Relaxed point defects in SnGe3Te4 (R3m)

Each is one defect in a periodic cell, named by the atoms that it adds and removes. Nearby atoms may have rearranged, and its site needn't be the most stable one. Unless it was free, the lattice is the bulk crystal's, which may come from another functional.

One interstitial Zn atom (Ge18Sn6Te24Zn, charge +2), relaxed in r2SCAN+rVV10:
49
Lattice="0 -9.8076 -3.6896 0 0 11.0689 -12.7404 -2.4519 -3.6896" pbc="T T T"
Te -10.607 -11.155 -5.387
Te -12.684 -7.472 -5.402
Ge -12.665 -9.817 -3.991
Ge -4.17 -9.842 -3.928
Ge -10.63 -6.207 -3.948
Sn -8.509 -9.914 -3.705
Te -8.517 -5.029 -1.78
Te -6.285 -1.252 -1.784
Te -4.233 -4.904 -1.653
Te -10.575 -8.643 -1.586
Te -2.033 -8.644 -1.645
Te -6.452 -8.677 -1.533
Te -12.637 -4.8 -1.474
Ge -6.436 -3.724 -0.721
Ge -8.454 -7.315 -0.204
Ge -10.553 -3.637 -0.193
Ge -2.258 -3.635 -0.121
Ge -10.872 -10.862 -0.007
Sn -4.283 -7.358 -0.023
Sn -12.738 -7.313 -0.042
Ge -6.668 -10.793 0.225
Zn -6.329 -3.45 1.661
Te -2.084 -6.235 2.026
Te -10.719 -6.211 2.068
Te -6.312 -6.18 2.052
Te -3.919 -2.522 2.059
Te -8.457 -9.823 2.151
Te -0.066 -9.787 2.203
Te -4.233 -9.735 2.187
Te -8.57 -2.328 2.46
Ge -4.059 -4.907 3.424
Ge -6.362 -8.599 3.582
Ge -10.83 -8.455 3.608
Ge -2.231 -8.459 3.623
Ge -1.916 -1.05 3.648
Sn -8.591 -4.963 3.731
Te -6.38 -3.814 5.709
Te -2.09 -3.786 5.704
Te -8.462 -7.407 5.832
Te -4.238 -7.413 5.836
Te -0.019 -7.341 5.804
Te -10.554 -3.802 5.755
Ge -8.434 -2.481 7.105
Ge -6.467 -6.105 7.225
Ge -2.16 -6.101 7.187
Ge -0.022 -2.441 7.155
Sn -4.25 -2.448 7.285
Te -2.159 -1.355 9.43
Sn -0.011 -0.035 11.025

One interstitial Zn atom (Ge18Sn6Te24Zn), loosely relaxed in r2SCAN+rVV10:
49
Lattice="0 -9.8076 -3.6896 0 0 11.0689 -12.7404 -2.4519 -3.6896" pbc="T T T"
Te -10.755 -11.217 -5.406
Ge -4.288 -10.124 -4.418
Ge -10.683 -6.218 -3.953
Sn -8.566 -9.973 -3.839
Ge -6.719 -6.112 -3.744
Te -4.252 -5.037 -2.047
Te -8.565 -5.025 -1.828
Te -0.007 -5.047 -1.797
Te -6.326 -8.654 -1.721
Te -10.424 -8.648 -1.696
Te -2.108 -8.661 -1.636
Te -12.452 -12.18 -1.499
Ge -6.221 -3.729 -0.633
Ge -2.53 -3.625 -0.507
Ge -8.382 -7.31 -0.345
Ge -0.017 -7.349 -0.338
Ge -10.343 -10.858 -0.077
Sn -4.264 -7.28 -0.107
Sn -12.659 -7.359 -0.03
Ge -10.783 -3.519 0.065
Ge -6.458 -10.61 0.23
Zn -4.419 -2.478 0.644
Te -10.621 -6.279 2.025
Te -6.299 -6.055 2.012
Te -2.135 -6.009 2.004
Te -12.63 -9.912 2.123
Te -8.483 -9.737 2.199
Te -4.162 -9.526 2.262
Te -8.187 -2.28 2.374
Te -0.027 -2.297 2.427
Te -4.156 -2.266 3.139
Ge -12.57 -4.852 3.372
Ge -6.321 -8.301 3.527
Ge -2.197 -8.199 3.65
Sn -8.486 -4.869 3.626
Ge -10.778 -8.471 3.662
Ge -4.127 -4.978 3.737
Ge -1.912 -0.837 3.938
Te -10.726 -3.904 5.604
Te -4.193 -7.482 5.727
Te -6.549 -3.91 5.722
Te -2.032 -3.947 5.682
Te -8.622 -7.445 5.757
Ge -8.54 -2.425 7.014
Sn -4.254 -2.425 7.008
Ge -2.012 -6.233 7.156
Te -6.466 -1.456 8.976
Te -2.204 -1.428 8.998
Sn -0.103 -0.179 10.919

One interstitial Zn atom (Ge18Sn6Te24Zn, charge +1, atomic moments summing to 0.6 μB), relaxed in r2SCAN+rVV10:
49
Lattice="0 -9.8076 -3.6896 0 0 11.0689 -12.7404 -2.4519 -3.6896" pbc="T T T"
Te -12.542 -7.53 -5.483
Te -10.753 -11.208 -5.178
Ge -4.127 -9.747 -4.02
Ge -10.542 -6.167 -3.913
Sn -8.626 -9.833 -3.602
Ge -6.699 -6.07 -3.499
Te -2.144 -8.702 -1.783
Te -4.159 -5.038 -1.823
Te -6.394 -8.696 -1.662
Te -8.588 -5.078 -1.692
Te -6.392 -1.323 -1.657
Te -10.639 -8.708 -1.622
Ge -6.331 -3.801 -0.449
Ge -8.491 -7.422 -0.287
Ge 0 -7.351 -0.303
Ge -2.221 -3.691 -0.312
Ge -10.518 -11.052 -0.16
Ge -6.587 -10.837 0.037
Sn -4.273 -7.377 -0.04
Ge -11.001 -3.565 0.198
Te -4.215 -2.665 1.311
Te -8.216 -9.84 2.038
Te -6.353 -6.147 1.98
Te -12.545 -9.837 2.134
Te -10.545 -6.238 2.092
Te -2.202 -6.093 2.199
Te -12.615 -2.497 2.169
Te -8.295 -2.468 2.214
Te -0.131 -2.408 2.251
Te -4.059 -9.594 2.381
Ge -2.482 -1.391 3.041
Ge -4.302 -4.681 3.131
Ge -6.234 -8.439 3.552
Ge -12.521 -4.862 3.556
Ge -10.706 -8.473 3.674
Sn -8.475 -4.882 3.773
Sn -0.109 -4.827 3.829
Ge -2.288 -8.212 3.961
Zn -4.439 -2.345 4.454
Te -4.147 -7.292 5.783
Te -10.509 -3.776 5.779
Te -8.471 -7.415 5.884
Te -1.957 -3.673 5.903
Te -6.47 -3.807 5.988
Ge -1.999 -6.118 7.231
Ge -8.404 -2.345 7.205
Sn -12.701 -2.456 7.375
Sn -4.29 -2.302 7.529
Te -2.063 -1.305 9.376
